Relaxed point defects in K6CdF8 (Fm-3m)

Each is one defect in a periodic cell, named by the atoms that it adds and removes. Nearby atoms may have rearranged, and its site needn't be the most stable one. Unless it was free, the lattice is the bulk crystal's, which may come from another functional.

Ba in place of one K atom (BaCd4F32K23, charge +1), loosely relaxed in r2SCAN:
60
Lattice="0 10.547 0 -10.547 0 0 0 0 10.547" pbc="T T T"
F -8.315 0.014 0.011
F -2.232 0.012 0.007
F 0.001 2.271 0.048
F -5.273 3.008 0.009
F -7.54 5.253 0.016
F -3.008 5.253 0.015
F -5.273 7.533 0.005
F 0.001 8.272 0.009
F -0.003 0.056 2.256
F -5.271 5.263 2.257
F -7.964 2.636 2.635
K -5.271 2.638 2.633
F -2.583 2.635 2.635
Ba -0.008 2.643 2.626
K -7.844 5.324 2.648
K -2.693 5.319 2.646
F -7.917 7.91 2.632
K -5.276 7.911 2.634
F -2.634 7.91 2.629
K -0.002 7.91 2.632
K -7.853 10.495 2.617
K -2.705 10.499 2.611
F -5.278 0.013 3.008
F -10.544 5.222 3.005
F -7.541 0.02 5.248
F -3.007 0.02 5.245
F 0.001 3.002 5.215
F -5.274 2.265 5.258
K -7.848 2.653 5.325
K -2.698 2.655 5.319
F -8.317 5.259 5.253
F -2.231 5.26 5.254
Cd -0.002 5.317 5.308
F 0 7.551 5.256
K -7.905 7.919 5.284
K -2.642 7.919 5.281
F -5.273 8.288 5.263
Cd -5.275 10.542 5.272
F -5.271 0.007 7.52
F -0.001 5.262 7.533
F -7.915 2.636 7.909
K -5.274 2.636 7.907
F -2.632 2.637 7.909
K 0.001 2.639 7.91
K -7.908 5.288 7.916
K -2.643 5.289 7.915
F -7.914 7.91 7.907
K -5.273 7.911 7.909
F -2.631 7.91 7.904
K 0.001 7.909 7.907
K -7.901 10.531 7.898
K -2.64 10.531 7.897
F -10.545 0.013 8.276
F -5.275 5.266 8.292
K -7.849 2.62 10.494
K -2.697 2.62 10.498
Cd -5.274 5.278 10.54
K -7.904 7.901 10.527
K -2.641 7.901 10.523
Cd -0.001 10.505 10.5

Ba in place of one K atom (BaCd4F32K23, charge -1), relaxed in r2SCAN:
60
Lattice="0 10.547 0 -10.547 0 0 0 0 10.547" pbc="T T T"
F -8.281 0.03 0.023
F -2.268 0.031 0.026
F -5.272 2.999 0.023
F -7.501 5.278 0.009
Cd -5.273 5.29 0.003
F -3.045 5.278 0.007
F -5.274 7.568 0.012
K -7.936 7.887 0.001
K -2.611 7.888 0.002
F 0 8.33 0.018
F -10.546 2.253 0.086
F 0 5.173 1.986
F -5.272 5.276 2.239
F 0 0.087 2.253
F -7.943 2.632 2.631
F -2.601 2.632 2.632
K 0.001 7.792 2.639
F -7.905 7.925 2.631
F -2.64 7.926 2.632
Ba -10.545 2.743 2.744
K -5.272 2.684 2.686
K -7.896 5.331 2.683
K -2.648 5.33 2.681
K -5.273 7.882 2.681
K -7.903 10.506 2.678
K -2.644 10.506 2.68
F -5.274 0.023 3.005
F -10.545 1.992 5.176
F -7.504 0.014 5.273
Cd -5.274 0.007 5.286
F -3.043 0.013 5.274
F -5.272 2.242 5.276
K -7.896 2.685 5.33
K -2.648 2.685 5.331
Cd -10.544 5.304 5.298
F -7.614 5.284 5.283
F -2.934 5.284 5.279
K -7.915 7.878 5.296
K -2.631 7.878 5.295
F 0.001 7.897 5.283
F -5.273 8.33 5.272
F -5.28 0.023 7.554
K -0.001 2.644 7.792
K -7.946 0.012 7.877
K -2.619 0.014 7.884
F -7.907 2.639 7.925
F -2.641 2.64 7.925
K -5.274 2.692 7.881
K -7.914 5.301 7.875
K -2.632 5.303 7.87
F 0.001 5.289 7.886
F -7.904 7.942 7.933
K -5.276 7.89 7.878
F -2.647 7.943 7.934
K -0.002 7.908 7.898
F -0.006 0.025 8.324
F -5.273 5.282 8.323
K -7.902 2.682 10.505
K -2.641 2.684 10.506
Cd -0.001 10.544 10.541

Ba in place of one K atom (BaCd4F32K23, atomic moments summing to 0.6 μB), loosely relaxed in r2SCAN:
60
Lattice="0 10.547 0 -10.547 0 0 0 0 10.547" pbc="T T T"
F -8.291 0.024 0.019
F -2.256 0.025 0.02
F -5.273 3.008 0.023
F -7.516 5.275 0.006
F -3.03 5.275 0.006
F -5.273 7.55 0.01
F 0 8.3 0.004
F 0 2.256 0.071
F -0.004 0.073 2.254
F -10.546 5.251 2.267
F -5.273 5.277 2.257
F -7.932 2.638 2.635
F -2.612 2.638 2.636
F -7.908 7.923 2.638
F -2.638 7.924 2.639
K 0.001 7.868 2.622
Ba -10.545 2.726 2.723
K -5.272 2.666 2.666
K -7.89 5.329 2.652
K -2.655 5.329 2.651
K -5.273 7.915 2.65
K -7.885 10.509 2.653
K -2.673 10.509 2.652
F -5.278 0.027 3.017
F 0 2.276 5.25
F -7.517 0.012 5.271
Cd -5.273 0.002 5.284
F -3.029 0.013 5.272
F -5.273 2.262 5.275
K -7.889 2.657 5.328
K -2.657 2.657 5.328
F -8.091 5.295 5.291
F -2.454 5.296 5.291
Cd 0.001 5.295 5.292
F 0 7.606 5.277
K -7.912 7.918 5.291
K -2.635 7.919 5.291
F -5.273 8.299 5.273
F -5.275 0.018 7.539
F 0.001 5.282 7.603
K -7.921 0.007 7.899
K -2.632 0.008 7.901
F -7.908 2.646 7.92
F -2.639 2.647 7.92
K 0 2.63 7.868
K -5.273 2.661 7.909
K -7.912 5.299 7.912
K -2.635 5.3 7.912
F -7.91 7.928 7.921
K -5.274 7.912 7.906
F -2.638 7.929 7.921
K -0.001 7.915 7.908
F -0.002 0.01 8.3
F -5.274 5.279 8.298
K -7.881 2.658 10.506
K -2.665 2.658 10.507
Cd -5.273 5.285 10.546
K -7.918 7.905 10.544
K -2.629 7.905 10.545
Cd 0 10.527 10.527

Ba in place of one K atom (BaCd4F32K23, charge +1), relaxed in HSE06:
60
Lattice="0 10.547 0 -10.547 0 0 0 0 10.547" pbc="T T T"
F -8.321 0.013 0.01
F -2.228 0.013 0.006
F -5.273 3.011 0.013
F -7.534 5.246 0.023
F -3.013 5.246 0.02
F -5.273 7.523 0.006
F 0 8.279 0.013
F 0 2.276 0.072
F -0.001 0.076 2.268
F -5.273 5.259 2.257
F -7.982 2.637 2.635
K -5.273 2.638 2.634
F -2.564 2.637 2.634
Ba -0.006 2.639 2.631
F -7.919 7.911 2.634
K -5.274 7.911 2.632
F -2.63 7.911 2.632
K -0.001 7.91 2.632
K -7.843 10.488 2.614
K -2.707 10.491 2.609
K -7.841 5.332 2.653
K -2.704 5.331 2.65
F -5.275 0.016 3.008
F 0.001 5.198 2.996
F -7.535 0.026 5.243
F -3.014 0.026 5.239
F 0 2.998 5.194
F -5.274 2.263 5.255
K -7.842 2.656 5.329
K -2.704 2.656 5.326
F -8.321 5.259 5.255
F -2.227 5.26 5.254
Cd -0.001 5.317 5.31
F 0 7.543 5.251
K -7.905 7.924 5.282
K -2.642 7.925 5.281
F -5.274 8.297 5.26
Cd -5.274 10.544 5.272
F -5.273 0.01 7.518
F 0 5.257 7.536
F -7.918 2.637 7.907
K -5.274 2.637 7.907
F -2.629 2.637 7.905
K 0 2.638 7.907
K -7.905 5.285 7.921
K -2.642 5.286 7.919
F -7.915 7.91 7.906
K -5.273 7.91 7.906
F -2.632 7.91 7.905
K 0 7.911 7.905
K -7.904 10.535 7.893
K -2.641 10.535 7.888
F -10.546 0.018 8.274
F -5.274 5.264 8.294
K -7.842 2.617 10.485
K -2.704 2.617 10.485
Cd -5.273 5.277 10.54
K -7.905 7.895 10.531
K -2.642 7.895 10.53
Cd -0.001 10.505 10.5

Ba in place of one K atom (BaCd4F32K23, atomic moments summing to 0.6 μB), relaxed in HSE06:
60
Lattice="0 10.547 0 -10.547 0 0 0 0 10.547" pbc="T T T"
F -8.299 0.024 0.02
F -2.25 0.025 0.02
F -5.273 3.012 0.023
F -7.508 5.272 0.009
Cd -5.273 5.288 0
F -3.037 5.272 0.009
F -5.274 7.549 0.014
F 0 8.316 0.006
F 0 2.262 0.088
F 0 5.209 2.226
F -0.001 0.091 2.257
F -5.273 5.278 2.254
F -7.96 2.641 2.638
F -2.587 2.641 2.638
F -7.909 7.936 2.635
F -2.638 7.937 2.635
K 0 7.853 2.616
K -2.671 10.518 2.649
K -5.274 2.667 2.662
Ba 0 2.719 2.717
K -7.89 5.341 2.652
K -2.657 5.342 2.652
K -5.274 7.913 2.655
K -7.878 10.518 2.65
F -5.274 0.027 3.009
F 0.001 2.237 5.209
F -7.511 0.014 5.268
Cd -5.274 0.005 5.284
F -3.038 0.014 5.267
F -5.273 2.26 5.274
K -7.889 2.657 5.338
K -2.657 2.657 5.338
F -8.107 5.297 5.291
F -2.439 5.297 5.291
Cd 0.001 5.31 5.305
F 0 7.608 5.272
K -7.91 7.92 5.288
K -2.636 7.921 5.288
F -5.273 8.308 5.274
F -5.275 0.02 7.544
F 0 5.277 7.603
K -7.922 0.003 7.896
K -2.627 0.003 7.896
F -7.909 2.64 7.933
F -2.638 2.639 7.933
K 0 2.622 7.853
K -5.273 2.66 7.909
K -7.911 5.293 7.916
K -2.637 5.293 7.915
F -7.91 7.929 7.924
K -5.274 7.914 7.909
F -2.637 7.929 7.924
K 0 7.917 7.91
F -0.001 0.012 8.311
F -5.274 5.279 8.304
K -7.877 2.654 10.515
K -2.67 2.655 10.514
K -7.921 7.901 10.545
K -2.626 7.901 10.545
Cd -0.001 10.536 10.531

Ba in place of one K atom (BaCd4F32K23, charge -1), loosely relaxed in HSE06:
60
Lattice="0 10.547 0 -10.547 0 0 0 0 10.547" pbc="T T T"
F -8.287 0.027 0.02
F -2.264 0.029 0.024
F -5.272 3.002 0.018
F -7.495 5.278 0.011
Cd -5.272 5.292 0.003
F -3.049 5.279 0.01
F -5.274 7.568 0.016
F 0 8.337 0.024
F 0.001 2.252 0.101
F 0.001 5.148 1.988
F 0 0.103 2.249
F -5.272 5.277 2.231
F -7.964 2.631 2.63
F -2.58 2.631 2.629
K 0 7.781 2.644
F -7.905 7.933 2.623
F -2.641 7.934 2.623
K -5.272 2.688 2.684
K -7.9 5.332 2.695
K -2.644 5.332 2.695
K -5.273 7.881 2.686
K -7.902 10.512 2.675
K -2.643 10.512 2.678
Ba 0.001 2.758 2.759
F -5.273 0.022 2.998
F -10.545 1.998 5.151
F -7.5 0.015 5.271
Cd -5.275 0.009 5.287
F -3.049 0.015 5.275
F -5.273 2.239 5.273
K -7.9 2.699 5.33
K -2.644 2.699 5.33
Cd -10.545 5.272 5.267
F -7.587 5.289 5.286
F -2.96 5.289 5.285
K -7.917 7.875 5.288
K -2.628 7.876 5.288
F 0.001 7.884 5.287
F -5.273 8.337 5.276
F -5.277 0.023 7.562
K -0.001 2.652 7.781
K -7.942 0.004 7.876
K -2.615 0.004 7.882
F -7.906 2.629 7.933
F -2.642 2.629 7.933
K -5.274 2.692 7.878
K -7.919 5.295 7.871
K -2.63 5.295 7.87
F -0.001 5.296 7.876
F -7.902 7.942 7.936
K -5.275 7.889 7.883
F -2.649 7.942 7.936
K -0.002 7.911 7.901
F -0.005 0.032 8.333
F -5.274 5.283 8.333
Cd -0.002 0 10.543
K -7.901 2.68 10.511
K -2.642 2.683 10.511
K -7.936 7.885 10.545
K -2.611 7.885 10.545
